Relaxed structures: C2/m BaBiO3(10-1) on R-3m RbErS2(10-14)

2 cells of BaBiO3(10-1) on 3 of RbErS2(10-14), with [101] along [20-2-1]; the film is strained by +2.8% and −2.2% in the plane and +0.1% along its normal. The learned potential PET-MAD placed the film on the substrate, for up to three pairs of terminations. DFT then relaxed up to 6 Å on each side of the interface, with the rest of the substrate held and the rest of the film rigid, and the same atoms of each slab alone.

The interface (32 Ba, 32 Bi, 21 Er, 96 O, 21 Rb and 42 S atoms), relaxed in r2SCAN+rVV10:
244
Lattice="0 8.9001 0 -11.9978 0 0 0 0 57.6" pbc="T T F"
S -9.996 0.622 6.599
S -5.997 0.622 6.599
S -1.998 0.622 6.599
Rb -11.992 6.866 6.551
Rb -7.993 6.866 6.551
Rb -3.993 6.866 6.551
Er -7.999 2.354 7.043
Er -3.999 2.354 7.043
Er 0 2.354 7.043
S -9.997 4.267 7.03
S -5.998 4.267 7.03
S -1.999 4.267 7.03
S -7.998 2.446 9.689
S -3.999 2.446 9.689
S 0.001 2.446 9.689
Er -9.999 4.362 9.794
Er -6 4.362 9.794
Er -2 4.362 9.794
Rb -9.996 8.732 9.783
Rb -5.997 8.732 9.783
Rb -1.997 8.732 9.783
S -7.999 6.201 10.004
S -3.999 6.201 10.004
S 0 6.201 10.004
S -9.998 4.314 12.581
S -5.999 4.314 12.581
S -2 4.314 12.581
Rb -7.999 1.712 12.81
Rb -3.999 1.712 12.81
Rb 0 1.712 12.81
Er -7.999 6.162 12.81
Er -3.999 6.162 12.81
Er 0 6.162 12.81
S -9.998 8.009 13.039
S -5.999 8.009 13.039
S -2 8.009 13.039
S -7.999 6.111 15.541
S -3.999 6.111 15.541
S 0 6.111 15.541
Rb -9.998 3.509 15.77
Rb -5.999 3.509 15.77
Rb -2 3.509 15.77
Er -9.998 7.959 15.77
Er -5.999 7.959 15.77
Er -2 7.959 15.77
S -7.999 0.907 15.999
S -3.999 0.907 15.999
S 0 0.907 15.999
S -9.998 7.908 18.502
S -5.999 7.908 18.502
S -2 7.908 18.502
Er -7.999 0.856 18.731
Er -3.999 0.856 18.731
Er 0 0.856 18.731
Rb -7.999 5.306 18.731
Rb -3.999 5.306 18.731
Rb 0 5.306 18.731
S -9.998 2.704 18.96
S -5.999 2.704 18.96
S -2 2.704 18.96
S -11.991 0.804 21.448
S -7.997 0.81 21.46
S -4.002 0.803 21.452
Er -9.983 2.673 21.741
Er -6.009 2.671 21.742
Er -1.998 2.663 21.693
Rb -9.971 7.078 21.743
Rb -6.018 7.077 21.74
Rb -2.001 7.09 21.682
S -11.989 4.504 21.91
S -4.003 4.5 21.91
S -7.996 4.475 22.101
S -1.994 2.614 24.383
Rb -0.063 0.032 24.536
S -10.066 2.553 24.484
S -5.927 2.552 24.483
Rb -3.938 0.033 24.556
Rb -7.988 0.051 24.567
Er -3.95 4.501 24.676
Er -0.044 4.513 24.676
S -2.006 6.376 24.912
S -10.038 6.408 24.992
S -5.94 6.397 24.975
Er -7.988 4.441 25.054
O -0.303 4.171 26.839
O -9.388 4.125 26.905
O -3.676 4.139 26.852
O -6.588 4.161 26.895
Ba -10.889 2.144 27.83
Ba -5.035 2.135 27.855
Ba -5.029 6.093 28.041
Bi -1.977 4.048 28.051
Ba -10.867 6.072 28.052
Bi -1.995 8.427 28.08
O -1.919 1.919 28.185
Bi -8.013 8.48 28.214
O -7.944 1.827 28.31
Bi -7.975 4.026 28.342
O -2.04 6.139 28.552
O -8.045 6.136 28.714
O -3.962 8.57 28.663
O -9.97 8.59 28.884
O -3.507 3.801 29.72
O -0.499 3.863 29.737
O -9.521 3.719 29.781
O -6.483 3.745 29.816
O -1.09 8.533 29.99
O -7.046 8.545 30.065
O -10.982 6.196 30.859
O -5.004 6.194 30.859
Ba -1.996 1.899 31.111
Bi -11.109 8.425 31.125
Ba -8.022 1.833 31.213
Bi -4.962 4.042 31.234
Bi -11.005 4.05 31.229
Ba -1.987 6.19 31.227
Bi -5.069 8.419 31.167
Ba -7.989 6.229 31.335
O -11.042 1.943 31.573
O -4.986 1.931 31.588
O -9.527 4.372 32.699
O -6.411 4.373 32.698
O -3.528 4.372 32.699
O -0.411 4.373 32.698
O -9.413 8.092 32.823
O -6.527 8.1 32.82
O -3.414 8.092 32.823
O -0.528 8.1 32.82
O -7.97 1.679 33.869
O -1.971 1.679 33.869
Ba -10.969 1.765 34.35
Ba -4.97 1.765 34.35
Bi -7.969 4 34.309
Bi -1.97 4 34.309
Ba -10.969 6.234 34.27
Ba -4.97 6.234 34.27
Bi -7.969 8.449 34.31
Bi -1.97 8.449 34.31
O -7.967 6.32 34.751
O -1.968 6.32 34.751
O -9.41 8.804 35.799
O -6.528 8.803 35.799
O -3.411 8.804 35.799
O -0.529 8.803 35.799
O -9.526 3.631 35.921
O -6.413 3.623 35.924
O -3.527 3.631 35.921
O -0.414 3.623 35.924
O -10.969 6.11 36.97
O -4.97 6.11 36.97
Ba -7.969 1.765 37.371
Ba -1.97 1.765 37.371
Bi -10.969 3.981 37.41
Bi -4.97 3.981 37.41
Bi -10.968 8.431 37.41
Bi -4.969 8.431 37.41
Ba -7.969 6.197 37.45
Ba -1.97 6.197 37.45
O -10.966 1.851 37.852
O -4.967 1.851 37.852
O -9.527 4.335 38.9
O -6.411 4.335 38.9
O -3.528 4.335 38.9
O -0.411 4.335 38.9
O -9.413 8.055 39.025
O -6.527 8.062 39.022
O -3.414 8.055 39.025
O -0.528 8.062 39.022
O -7.97 1.642 40.071
O -1.971 1.642 40.071
Bi -7.969 3.962 40.511
Bi -1.97 3.962 40.511
Ba -10.969 6.197 40.472
Ba -4.97 6.197 40.472
Bi -7.969 8.412 40.511
Bi -1.97 8.412 40.511
Ba -10.969 1.728 40.551
Ba -4.97 1.728 40.551
O -7.967 6.283 40.953
O -1.968 6.283 40.953
O -9.41 8.767 42.001
O -6.528 8.766 42.001
O -3.411 8.767 42.001
O -0.529 8.766 42.001
O -9.526 3.594 42.123
O -6.413 3.586 42.126
O -3.527 3.594 42.123
O -0.414 3.586 42.126
O -10.969 6.073 43.172
O -4.97 6.073 43.172
Ba -7.969 1.728 43.573
Ba -1.97 1.728 43.573
Bi -10.969 3.943 43.612
Bi -4.97 3.943 43.612
Bi -10.968 8.394 43.612
Bi -4.969 8.394 43.612
Ba -7.969 6.16 43.652
Ba -1.97 6.16 43.652
O -10.966 1.814 44.054
O -4.967 1.814 44.054
O -9.527 4.298 45.102
O -6.411 4.298 45.102
O -3.528 4.298 45.102
O -0.411 4.298 45.102
O -9.413 8.017 45.227
O -6.527 8.025 45.224
O -3.414 8.017 45.227
O -0.528 8.025 45.224
O -7.99 1.539 46.396
O -1.991 1.539 46.396
Ba -10.986 6.202 46.71
Ba -4.987 6.202 46.71
Bi -7.98 8.332 46.695
Bi -1.981 8.332 46.695
Ba -10.992 1.579 46.758
Ba -4.994 1.579 46.758
Bi -8.075 3.969 46.786
Bi -2.076 3.969 46.786
O -7.995 6.203 47.094
O -1.997 6.203 47.094
O -10.077 3.839 47.892
O -4.078 3.839 47.892
O -9.508 8.572 48.119
O -6.461 8.559 48.12
O -3.509 8.572 48.119
O -0.462 8.559 48.12
O -6.975 3.852 49.071
O -0.976 3.852 49.071
O -10.988 6.247 49.402
O -4.989 6.247 49.402
O -10.98 1.622 49.611
O -4.981 1.622 49.611
Bi -11.024 3.866 49.758
Bi -5.025 3.866 49.758
Ba -7.968 6.402 49.847
Ba -1.969 6.402 49.847
Bi -10.976 8.348 49.831
Bi -4.978 8.348 49.831
Ba -7.977 1.334 49.885
Ba -1.978 1.334 49.885
O -6.643 8.314 50.939
O -0.643 8.314 50.939
O -9.338 8.308 50.965
O -3.339 8.308 50.965

The strained slab of C2/m BaBiO3(10-1) alone (32 Ba, 32 Bi and 96 O atoms), relaxed in r2SCAN+rVV10:
160
Lattice="0 8.9001 0 -11.9978 0 0 0 0 38.4" pbc="T T F"
O -9.635 4.054 7.218
O -6.332 4.066 7.188
O -3.637 4.05 7.218
O -0.333 4.064 7.187
Ba -10.961 2.145 8.326
Ba -4.964 2.144 8.327
Bi -7.968 4.034 8.311
Bi -1.969 4.032 8.31
Ba -10.95 5.968 8.358
Ba -4.949 5.967 8.358
Bi -8.006 8.506 8.4
Bi -2.007 8.507 8.4
O -7.984 1.867 8.589
O -1.984 1.866 8.59
O -2 6.149 8.738
O -7.998 6.151 8.739
O -9.958 8.521 9.054
O -3.959 8.522 9.054
O -9.469 3.888 10.04
O -6.519 3.882 10.047
O -3.47 3.887 10.04
O -0.52 3.883 10.046
O -7.059 8.547 10.261
O -1.06 8.545 10.261
O -11.001 6.207 11.101
O -5.002 6.207 11.1
Ba -7.999 1.922 11.397
Ba -1.999 1.922 11.397
Ba -7.989 6.179 11.445
Ba -1.99 6.179 11.444
Bi -11.084 8.412 11.395
Bi -5.085 8.412 11.395
Bi -10.982 4.06 11.474
Bi -4.983 4.06 11.474
O -4.997 1.95 11.743
O -10.996 1.95 11.742
O -9.527 4.367 12.938
O -6.41 4.368 12.938
O -3.528 4.367 12.938
O -0.411 4.368 12.938
O -9.412 8.087 13.063
O -6.527 8.095 13.06
O -3.413 8.087 13.063
O -0.528 8.095 13.06
O -7.97 1.674 14.109
O -1.971 1.674 14.109
Bi -7.969 3.995 14.549
Bi -1.97 3.995 14.549
Ba -10.969 6.229 14.51
Ba -4.97 6.229 14.51
Bi -7.969 8.444 14.549
Bi -1.97 8.444 14.549
Ba -10.968 1.76 14.589
Ba -4.969 1.76 14.589
O -7.966 6.315 14.991
O -1.967 6.315 14.991
O -9.41 8.799 16.039
O -6.527 8.799 16.039
O -3.411 8.799 16.039
O -0.529 8.799 16.039
O -9.526 3.626 16.161
O -6.413 3.618 16.164
O -3.527 3.626 16.161
O -0.414 3.618 16.164
O -10.969 6.105 17.21
O -4.97 6.105 17.21
Ba -7.969 1.76 17.611
Ba -1.97 1.76 17.611
Bi -10.968 3.976 17.65
Bi -4.969 3.976 17.65
Ba -7.969 6.192 17.69
Ba -1.97 6.192 17.69
Bi -10.968 8.426 17.65
Bi -4.969 8.426 17.65
O -10.966 1.846 18.092
O -4.967 1.846 18.092
O -9.527 4.33 19.14
O -6.41 4.331 19.14
O -3.528 4.33 19.14
O -0.411 4.331 19.14
O -9.412 8.05 19.265
O -3.413 8.05 19.265
O -6.527 8.057 19.262
O -0.528 8.057 19.262
O -7.97 1.637 20.311
O -1.971 1.637 20.311
Ba -10.969 6.192 20.712
Ba -4.97 6.192 20.712
Ba -10.968 1.723 20.791
Ba -4.969 1.723 20.791
Bi -7.969 3.958 20.751
Bi -1.97 3.958 20.751
Bi -7.969 8.407 20.751
Bi -1.97 8.407 20.751
O -7.966 6.278 21.193
O -1.967 6.278 21.193
O -9.41 8.762 22.241
O -6.527 8.761 22.241
O -3.411 8.762 22.241
O -0.529 8.761 22.241
O -9.526 3.589 22.363
O -6.413 3.581 22.366
O -3.527 3.589 22.363
O -0.414 3.581 22.366
O -10.969 6.068 23.412
O -4.97 6.068 23.412
Ba -7.969 1.723 23.813
Ba -1.97 1.723 23.813
Bi -10.968 3.939 23.852
Bi -4.969 3.939 23.852
Ba -7.969 6.155 23.892
Ba -1.97 6.155 23.892
Bi -10.968 8.389 23.852
Bi -4.969 8.389 23.852
O -10.966 1.809 24.294
O -4.967 1.809 24.294
O -9.527 4.293 25.342
O -6.41 4.293 25.342
O -3.528 4.293 25.342
O -0.411 4.293 25.342
O -9.412 8.012 25.466
O -6.527 8.02 25.463
O -3.413 8.012 25.466
O -0.528 8.02 25.463
O -7.99 1.534 26.636
O -1.991 1.534 26.636
Bi -7.98 8.327 26.935
Bi -1.981 8.327 26.935
Ba -10.992 1.574 26.998
Ba -4.993 1.574 26.998
Bi -8.075 3.964 27.026
Bi -2.076 3.964 27.026
Ba -10.986 6.197 26.95
Ba -4.987 6.197 26.95
O -7.995 6.198 27.334
O -1.996 6.198 27.334
O -10.077 3.834 28.132
O -4.078 3.834 28.132
O -9.508 8.567 28.359
O -6.461 8.554 28.36
O -3.509 8.567 28.359
O -0.462 8.554 28.36
O -6.975 3.847 29.311
O -0.976 3.847 29.311
O -10.988 6.242 29.642
O -4.989 6.242 29.642
O -10.98 1.617 29.851
O -4.981 1.617 29.851
Bi -11.024 3.861 29.997
Bi -5.025 3.861 29.997
Ba -7.977 1.329 30.125
Ba -1.978 1.329 30.125
Ba -7.968 6.397 30.087
Ba -1.969 6.397 30.087
Bi -10.976 8.343 30.07
Bi -4.977 8.343 30.07
O -9.338 8.303 31.205
O -6.642 8.309 31.179
O -3.339 8.303 31.205
O -0.643 8.309 31.179

The interface (32 Ba, 32 Bi, 21 Er, 96 O, 21 Rb and 42 S atoms), relaxed in r2SCAN+rVV10:
244
Lattice="0 8.9001 0 -11.9978 0 0 0 0 57.6" pbc="T T F"
Rb -11.992 6.866 6.612
Rb -7.993 6.866 6.612
Rb -3.993 6.866 6.612
S -9.996 0.622 6.661
S -5.997 0.622 6.661
S -1.998 0.622 6.661
Er -7.999 2.354 7.104
Er -3.999 2.354 7.104
Er 0 2.354 7.104
S -9.997 4.267 7.091
S -5.998 4.267 7.091
S -1.999 4.267 7.091
S -7.998 2.446 9.75
S -3.999 2.446 9.75
S 0.001 2.446 9.75
Rb -9.996 8.732 9.844
Rb -5.997 8.732 9.844
Rb -1.997 8.732 9.844
Er -9.999 4.362 9.855
Er -6 4.362 9.855
Er -2 4.362 9.855
S -7.999 6.201 10.065
S -3.999 6.201 10.065
S 0 6.201 10.065
S -9.998 4.314 12.642
S -5.999 4.314 12.642
S -2 4.314 12.642
Rb -7.999 1.712 12.871
Rb -3.999 1.712 12.871
Rb 0 1.712 12.871
Er -7.999 6.162 12.871
Er -3.999 6.162 12.871
Er 0 6.162 12.871
S -9.998 8.009 13.1
S -5.999 8.009 13.1
S -2 8.009 13.1
S -7.999 6.111 15.603
S -3.999 6.111 15.603
S 0 6.111 15.603
Rb -9.998 3.509 15.831
Rb -5.999 3.509 15.831
Rb -2 3.509 15.831
Er -9.998 7.959 15.831
Er -5.999 7.959 15.831
Er -2 7.959 15.831
S -7.999 0.907 16.06
S -3.999 0.907 16.06
S 0 0.907 16.06
S -9.998 7.908 18.563
S -5.999 7.908 18.563
S -2 7.908 18.563
Er -7.999 0.856 18.792
Er -3.999 0.856 18.792
Er 0 0.856 18.792
Rb -7.999 5.306 18.792
Rb -3.999 5.306 18.792
Rb 0 5.306 18.792
S -9.998 2.704 19.021
S -5.999 2.704 19.021
S -2 2.704 19.021
S 0 0.81 21.49
S -7.974 0.813 21.575
S -4.032 0.814 21.55
Er -9.966 2.633 21.734
Er -2.029 2.623 21.724
Rb -2.029 7.129 21.696
Er -6.011 2.716 21.841
S 0 4.513 21.812
Rb -9.968 7.134 21.774
Rb -6.018 7.081 21.91
S -8.025 4.498 22.046
S -3.977 4.493 22.022
Er 0 4.579 24.361
S -10.169 2.618 24.465
S -1.852 2.582 24.464
Rb 0.001 0 24.65
Rb -4.07 0.059 24.715
S -5.996 2.78 24.658
S -1.935 6.36 24.825
Rb -8.15 0.102 24.925
Er -8.233 4.367 24.921
Er -3.724 4.416 24.853
S -10.071 6.286 24.995
S -6.033 6.034 25.403
O -6.18 7.525 26.11
O -3.099 4.211 26.909
O -8.62 4.153 27.059
O -0.647 8.766 27.279
O -8.896 8.803 27.882
Bi -10.59 4.227 27.98
Ba -1.853 2.189 28.145
Bi -4.855 4.308 28.105
Ba -1.83 6.408 28.124
Ba -7.764 6.464 28.157
Bi -4.782 8.699 28.195
Bi -10.899 8.741 28.266
O -10.789 2.021 28.407
Ba -7.706 2.143 28.435
O -4.966 2.102 28.413
O -10.738 6.637 28.568
O -4.513 6.551 28.626
O -3.05 0.11 29.367
O -0.557 4.159 29.649
O -9.553 4.205 29.819
O -6.531 4.289 29.798
O -6.135 8.741 29.816
O -3.537 4.095 29.861
O -11.675 8.856 30.181
O -1.902 6.48 30.903
O -7.989 6.523 30.956
Ba -4.823 2.095 31.125
Ba -10.973 2.281 31.218
Bi -1.927 4.338 31.219
Ba -4.863 6.436 31.215
Bi -1.824 8.7 31.233
Bi -7.926 4.354 31.276
Ba -10.935 6.441 31.256
Bi -7.846 8.655 31.32
O -7.951 2.227 31.463
O -1.895 2.227 31.56
O -9.359 4.629 32.738
O -6.477 4.628 32.739
O -3.36 4.629 32.738
O -0.478 4.628 32.739
O -6.362 8.348 32.863
O -0.363 8.348 32.863
O -9.476 8.355 32.86
O -3.477 8.355 32.86
O -10.918 1.935 33.909
O -4.919 1.935 33.909
Bi -10.918 4.256 34.35
Bi -4.919 4.256 34.35
Ba -7.918 6.49 34.31
Ba -1.919 6.49 34.31
Bi -10.918 8.705 34.35
Bi -4.919 8.705 34.35
Ba -7.918 2.021 34.39
Ba -1.919 2.021 34.39
O -10.915 6.576 34.791
O -4.916 6.576 34.791
O -9.476 0.159 35.84
O -6.36 0.16 35.839
O -3.477 0.159 35.84
O -0.361 0.16 35.839
O -9.362 3.879 35.964
O -6.476 3.887 35.961
O -3.363 3.879 35.964
O -0.477 3.887 35.961
O -7.919 6.366 37.01
O -1.92 6.366 37.01
Ba -10.918 2.021 37.411
Ba -4.919 2.021 37.411
Bi -7.918 4.237 37.451
Bi -1.919 4.237 37.451
Ba -10.918 6.453 37.491
Ba -4.919 6.453 37.491
Bi -7.918 8.687 37.45
Bi -1.919 8.687 37.45
O -7.916 2.107 37.892
O -1.917 2.107 37.892
O -9.359 4.591 38.94
O -6.477 4.591 38.941
O -3.36 4.591 38.94
O -0.478 4.591 38.941
O -9.476 8.318 39.062
O -6.362 8.31 39.065
O -3.477 8.318 39.062
O -0.363 8.31 39.065
O -10.918 1.898 40.111
O -4.919 1.898 40.111
Ba -7.918 6.453 40.512
Ba -1.919 6.453 40.512
Ba -7.918 1.984 40.592
Ba -1.919 1.984 40.592
Bi -10.918 4.218 40.551
Bi -4.919 4.218 40.551
Bi -10.918 8.668 40.552
Bi -4.919 8.668 40.552
O -10.915 6.539 40.993
O -4.916 6.539 40.993
O -9.476 0.122 42.042
O -6.36 0.123 42.041
O -3.477 0.122 42.042
O -0.361 0.123 42.041
O -9.362 3.842 42.166
O -6.476 3.85 42.163
O -3.363 3.842 42.166
O -0.477 3.85 42.163
O -7.919 6.329 43.212
O -1.92 6.329 43.212
Ba -10.918 1.984 43.613
Ba -4.919 1.984 43.613
Bi -7.918 4.199 43.653
Bi -1.919 4.199 43.653
Ba -10.918 6.416 43.693
Ba -4.919 6.416 43.693
Bi -7.918 8.65 43.652
Bi -1.919 8.65 43.652
O -7.916 2.07 44.094
O -1.917 2.07 44.094
O -9.359 4.554 45.142
O -6.477 4.554 45.142
O -3.36 4.554 45.142
O -0.478 4.554 45.142
O -9.476 8.281 45.264
O -6.362 8.273 45.267
O -3.477 8.281 45.264
O -0.363 8.273 45.267
O -10.869 1.78 46.46
O -4.87 1.78 46.46
Ba -7.934 6.451 46.75
Ba -1.935 6.451 46.75
Ba -7.91 1.747 46.773
Ba -1.911 1.747 46.773
Bi -10.988 4.195 46.751
Bi -4.989 4.195 46.751
Bi -10.907 8.563 46.774
Bi -4.908 8.563 46.774
O -10.961 6.421 47.107
O -4.962 6.421 47.107
O -7.01 4.022 47.875
O -1.011 4.022 47.875
O -9.168 8.655 48.043
O -3.169 8.655 48.043
O -6.273 8.787 48.287
O -0.274 8.787 48.287
O -9.945 4.095 48.942
O -3.946 4.095 48.942
O -8.129 6.256 49.619
O -2.13 6.256 49.619
Bi -8 4.123 49.682
Bi -2.001 4.123 49.682
O -8.176 1.994 49.772
O -2.177 1.994 49.772
Ba -11.189 6.393 49.841
Ba -5.19 6.393 49.841
Ba -11.188 1.876 49.879
Ba -5.189 1.876 49.879
Bi -8.319 8.601 50.006
Bi -2.32 8.601 50.006
O -10.19 8.577 50.809
O -4.191 8.577 50.809
O -6.381 4.144 50.877
O -0.382 4.144 50.877

The strained slab of C2/m BaBiO3(10-1) alone (32 Ba, 32 Bi and 96 O atoms), relaxed in r2SCAN+rVV10:
160
Lattice="0 8.9001 0 -11.9978 0 0 0 0 38.4" pbc="T T F"
O -6.35 8.789 7.324
O -0.352 8.79 7.325
O -8.551 4.349 7.404
O -2.552 4.349 7.403
Bi -10.427 4.328 8.195
Bi -4.428 4.328 8.195
Ba -7.554 2.15 8.36
Ba -1.555 2.151 8.361
Ba -7.551 6.531 8.381
Ba -1.553 6.532 8.381
O -10.574 2.037 8.474
O -4.576 2.037 8.472
Bi -10.743 8.805 8.518
Bi -4.744 8.805 8.518
O -10.628 6.671 8.618
O -4.627 6.672 8.618
O -8.808 8.825 9.236
O -2.81 8.827 9.238
O -6.455 4.161 9.926
O -0.456 4.162 9.926
O -9.565 4.275 10.146
O -3.566 4.274 10.146
O -11.76 0.009 10.313
O -5.762 0.009 10.312
O -7.781 6.52 11.108
O -1.783 6.521 11.108
Ba -10.829 2.28 11.423
Ba -4.83 2.28 11.423
Bi -7.835 4.367 11.431
Bi -1.836 4.367 11.431
Ba -10.807 6.478 11.449
Ba -4.808 6.479 11.449
Bi -7.748 8.73 11.457
Bi -1.749 8.73 11.457
O -7.874 2.251 11.739
O -1.874 2.251 11.739
O -9.269 4.655 12.937
O -6.387 4.654 12.937
O -3.27 4.655 12.937
O -0.388 4.654 12.937
O -9.386 8.381 13.058
O -6.273 8.373 13.061
O -3.387 8.381 13.058
O -0.274 8.373 13.061
O -10.829 1.961 14.107
O -4.83 1.961 14.107
Bi -10.828 4.282 14.548
Bi -4.829 4.282 14.548
Ba -7.829 6.516 14.508
Ba -1.83 6.516 14.508
Bi -10.828 8.731 14.548
Bi -4.829 8.731 14.548
Ba -7.828 2.047 14.588
Ba -1.829 2.047 14.588
O -10.825 6.601 14.989
O -4.826 6.601 14.989
O -9.386 0.185 16.038
O -6.27 0.186 16.038
O -3.388 0.185 16.038
O -0.271 0.186 16.038
O -9.272 3.905 16.162
O -6.386 3.913 16.159
O -3.273 3.905 16.162
O -0.387 3.913 16.159
O -7.829 6.392 17.208
O -1.83 6.392 17.208
Ba -10.828 2.047 17.609
Ba -4.829 2.047 17.609
Bi -7.828 4.263 17.649
Bi -1.83 4.263 17.649
Bi -7.828 8.713 17.649
Bi -1.829 8.713 17.649
Ba -10.828 6.479 17.689
Ba -4.829 6.479 17.689
O -7.826 2.133 18.09
O -1.827 2.133 18.09
O -9.269 4.617 19.138
O -6.387 4.617 19.139
O -3.27 4.617 19.138
O -0.388 4.617 19.139
O -9.386 8.344 19.26
O -6.273 8.336 19.263
O -3.387 8.344 19.26
O -0.274 8.336 19.263
O -10.829 1.923 20.309
O -4.83 1.923 20.309
Bi -10.828 4.244 20.75
Bi -4.829 4.244 20.75
Ba -7.829 6.479 20.71
Ba -1.83 6.479 20.71
Bi -10.828 8.694 20.75
Bi -4.829 8.694 20.75
Ba -7.828 2.01 20.79
Ba -1.829 2.01 20.79
O -10.825 6.564 21.191
O -4.826 6.564 21.191
O -9.386 0.148 22.24
O -6.27 0.149 22.239
O -3.388 0.148 22.24
O -0.271 0.149 22.239
O -9.272 3.868 22.364
O -6.386 3.876 22.361
O -3.273 3.868 22.364
O -0.387 3.876 22.361
O -7.829 6.355 23.41
O -1.83 6.355 23.41
Ba -10.828 2.01 23.811
Ba -4.829 2.01 23.811
Bi -7.828 4.225 23.851
Bi -1.83 4.225 23.851
Ba -10.828 6.441 23.891
Ba -4.829 6.441 23.891
Bi -7.828 8.676 23.851
Bi -1.829 8.676 23.851
O -7.826 2.096 24.292
O -1.827 2.096 24.292
O -9.269 4.58 25.34
O -6.387 4.58 25.341
O -3.27 4.58 25.34
O -0.388 4.58 25.341
O -9.386 8.307 25.462
O -6.273 8.299 25.465
O -3.387 8.307 25.462
O -0.274 8.299 25.465
O -10.779 1.806 26.659
O -4.78 1.806 26.659
Bi -10.899 4.221 26.949
Bi -4.9 4.221 26.949
Ba -7.844 6.477 26.948
Ba -1.845 6.477 26.948
Ba -7.82 1.773 26.971
Ba -1.821 1.773 26.971
Bi -10.817 8.589 26.973
Bi -4.818 8.589 26.973
O -10.871 6.447 27.305
O -4.872 6.447 27.305
O -6.92 4.048 28.073
O -0.921 4.048 28.073
O -9.078 8.681 28.241
O -3.079 8.681 28.241
O -6.183 8.813 28.485
O -0.184 8.813 28.485
O -9.855 4.121 29.14
O -3.857 4.121 29.14
O -8.039 6.282 29.817
O -2.04 6.282 29.817
Bi -7.91 4.149 29.881
Bi -1.911 4.149 29.881
O -8.086 2.019 29.97
O -2.087 2.019 29.97
Ba -11.099 6.419 30.039
Ba -5.1 6.419 30.039
Ba -11.098 1.902 30.077
Ba -5.1 1.902 30.077
Bi -8.229 8.627 30.204
Bi -2.23 8.627 30.204
O -10.101 8.603 31.007
O -4.102 8.603 31.007
O -6.291 4.17 31.075
O -0.292 4.17 31.075
